Relaxed structures: P63mc CdSe(10-10) on P42/nmc HgI2(001)

3 cells of CdSe(10-10) on 5 of HgI2(001), with [1-210] along [100]; the film is strained by +4.1% and +1.7% in the plane and −2.7% along its normal. The learned potential PET-MAD placed the film on the substrate, for up to three pairs of terminations. DFT then relaxed up to 6 Å on each side of the interface, with the rest of the substrate held and the rest of the film rigid, and the same atoms of each slab alone.

The interface (36 Cd, 20 Hg, 40 I and 36 Se atoms), relaxed in r2SCAN+rVV10:
132
Lattice="4.4026 0 0 0 22.0129 0 0 0 57.6" pbc="T T F"
I 2.215 -0.001 6.513
I 2.215 4.402 6.513
I 2.215 8.805 6.513
I 2.215 13.207 6.513
I 2.215 17.61 6.513
Hg 0.015 4.395 8.284
Hg 0.015 8.798 8.284
Hg 0.015 13.2 8.284
Hg 0.015 17.603 8.284
Hg 0.015 22.006 8.284
I 0.012 2.2 10.049
I 0.012 6.602 10.049
I 0.012 11.005 10.049
I 0.012 15.407 10.049
I 0.012 19.81 10.049
I 2.201 0 12.696
I 2.201 4.403 12.696
I 2.201 8.805 12.696
I 2.201 13.208 12.696
I 2.201 17.61 12.696
Hg 2.201 2.201 14.466
Hg 2.201 6.604 14.466
Hg 2.201 11.007 14.466
Hg 2.201 15.409 14.466
Hg 2.201 19.812 14.466
I 0 2.201 16.236
I 0 6.604 16.236
I 0 11.007 16.236
I 0 15.409 16.236
I 0 19.812 16.236
I 2.201 0 18.982
I 2.201 4.403 18.982
I 2.201 8.805 18.982
I 2.201 13.208 18.982
I 2.201 17.61 18.982
Hg 0 0 20.752
Hg 0 4.403 20.752
Hg 0 8.805 20.752
Hg 0 13.208 20.752
Hg 0 17.61 20.752
I 0 2.201 22.522
I 0 6.604 22.522
I 0 11.007 22.522
I 0 15.409 22.522
I 0 19.812 22.522
I 2.134 8.839 25.135
I 2.167 0.021 25.17
I 2.18 4.391 25.184
I 2.156 17.528 25.178
I 2.159 13.22 25.266
Hg 2.328 2.186 26.938
Hg 2.132 6.625 26.899
Hg 2.14 19.759 26.875
Hg 2.236 10.95 26.96
Hg 2.263 15.4 27.044
I 4.335 6.68 28.634
I 4.34 19.848 28.614
I 0.006 11.053 28.749
I 0.09 2.232 28.756
I 0.036 15.457 28.831
Se 2.132 13.023 31.429
Se 2.119 5.661 31.496
Se 2.123 20.381 31.524
Cd 2.107 3.204 32.144
Cd 2.119 10.567 32.121
Cd 2.11 17.914 32.147
Cd 4.321 6.418 32.725
Se 4.319 9.211 32.719
Cd 4.333 13.758 32.678
Se 4.313 16.561 32.721
Se 4.308 1.872 32.76
Cd 4.324 21.117 32.758
Cd 4.314 10.139 35.23
Se 4.312 12.838 35.221
Cd 4.314 17.467 35.235
Cd 4.314 2.81 35.257
Se 4.311 5.498 35.251
Se 4.312 20.159 35.263
Se 2.111 1.81 36.377
Cd 2.109 6.445 36.399
Se 2.111 9.148 36.377
Cd 2.109 13.783 36.399
Se 2.111 16.486 36.377
Cd 2.109 21.12 36.399
Cd 2.111 2.776 38.853
Se 2.11 5.478 38.876
Cd 2.111 10.113 38.853
Se 2.11 12.816 38.876
Cd 2.111 17.451 38.853
Se 2.11 20.153 38.876
Se 4.312 1.81 40.022
Cd 4.311 6.445 40.044
Se 4.312 9.148 40.022
Cd 4.311 13.783 40.044
Se 4.312 16.486 40.022
Cd 4.311 21.12 40.044
Cd 4.312 2.776 42.499
Se 4.311 5.478 42.521
Cd 4.312 10.113 42.499
Se 4.311 12.816 42.521
Cd 4.312 17.451 42.499
Se 4.311 20.153 42.521
Se 2.111 1.81 43.668
Cd 2.109 6.445 43.69
Se 2.111 9.148 43.668
Cd 2.109 13.783 43.69
Se 2.111 16.486 43.668
Cd 2.109 21.12 43.69
Cd 2.111 2.776 46.144
Cd 2.111 10.113 46.144
Cd 2.111 17.451 46.144
Se 2.11 5.478 46.167
Se 2.11 12.816 46.167
Se 2.11 20.153 46.167
Se 4.312 1.831 47.311
Cd 4.312 6.475 47.289
Se 4.312 9.169 47.311
Cd 4.312 13.813 47.289
Se 4.312 16.507 47.311
Cd 4.312 21.151 47.289
Cd 4.314 2.767 49.839
Se 4.311 5.559 49.813
Cd 4.314 10.104 49.839
Se 4.311 12.897 49.813
Cd 4.314 17.442 49.839
Se 4.311 20.235 49.813
Cd 2.11 6.932 50.328
Cd 2.11 14.27 50.328
Cd 2.11 21.608 50.328
Se 2.112 2.02 51.088
Se 2.112 9.358 51.088
Se 2.112 16.695 51.088

The strained slab of P63mc CdSe(10-10) alone (36 Cd and 36 Se atoms), relaxed in r2SCAN+rVV10:
72
Lattice="4.4026 0 0 0 22.0129 0 0 0 33.6" pbc="T T F"
Se 2.114 5.686 6.987
Se 2.113 13.024 6.987
Se 2.112 20.36 6.987
Cd 2.11 3.261 7.745
Cd 2.11 10.6 7.745
Cd 2.11 17.936 7.745
Cd 4.315 6.436 8.231
Cd 4.314 13.773 8.231
Cd 4.314 21.11 8.23
Se 4.311 1.891 8.259
Se 4.312 9.229 8.259
Se 4.311 16.565 8.259
Cd 4.314 2.808 10.781
Se 4.311 5.501 10.76
Cd 4.314 10.146 10.781
Se 4.311 12.839 10.76
Cd 4.314 17.483 10.781
Se 4.31 20.175 10.76
Se 2.111 1.81 11.903
Cd 2.109 6.445 11.925
Se 2.111 9.148 11.903
Cd 2.109 13.783 11.925
Se 2.111 16.486 11.903
Cd 2.109 21.12 11.925
Cd 2.111 2.776 14.379
Se 2.11 5.478 14.402
Cd 2.111 10.113 14.379
Se 2.11 12.816 14.402
Cd 2.111 17.451 14.379
Se 2.11 20.153 14.402
Se 4.312 1.81 15.548
Se 4.312 9.148 15.548
Se 4.312 16.486 15.548
Cd 4.311 6.445 15.57
Cd 4.311 13.783 15.57
Cd 4.311 21.12 15.57
Cd 4.312 2.776 18.025
Se 4.311 5.478 18.047
Cd 4.312 10.113 18.025
Se 4.311 12.816 18.047
Cd 4.312 17.451 18.025
Se 4.311 20.153 18.047
Se 2.111 1.81 19.194
Cd 2.109 6.445 19.216
Se 2.111 9.148 19.194
Cd 2.109 13.783 19.216
Se 2.111 16.486 19.194
Cd 2.109 21.12 19.216
Cd 2.111 2.776 21.67
Se 2.11 5.478 21.693
Cd 2.111 10.113 21.67
Se 2.11 12.816 21.693
Cd 2.111 17.451 21.67
Se 2.11 20.153 21.693
Se 4.312 1.831 22.837
Cd 4.312 6.475 22.815
Se 4.312 9.169 22.837
Cd 4.312 13.813 22.815
Se 4.312 16.507 22.837
Cd 4.312 21.151 22.815
Se 4.311 5.559 25.339
Se 4.311 12.897 25.339
Se 4.311 20.235 25.339
Cd 4.314 2.767 25.365
Cd 4.314 10.104 25.365
Cd 4.314 17.442 25.365
Cd 2.11 6.932 25.854
Cd 2.11 14.27 25.854
Cd 2.11 21.608 25.854
Se 2.112 2.02 26.613
Se 2.112 9.358 26.613
Se 2.112 16.695 26.613
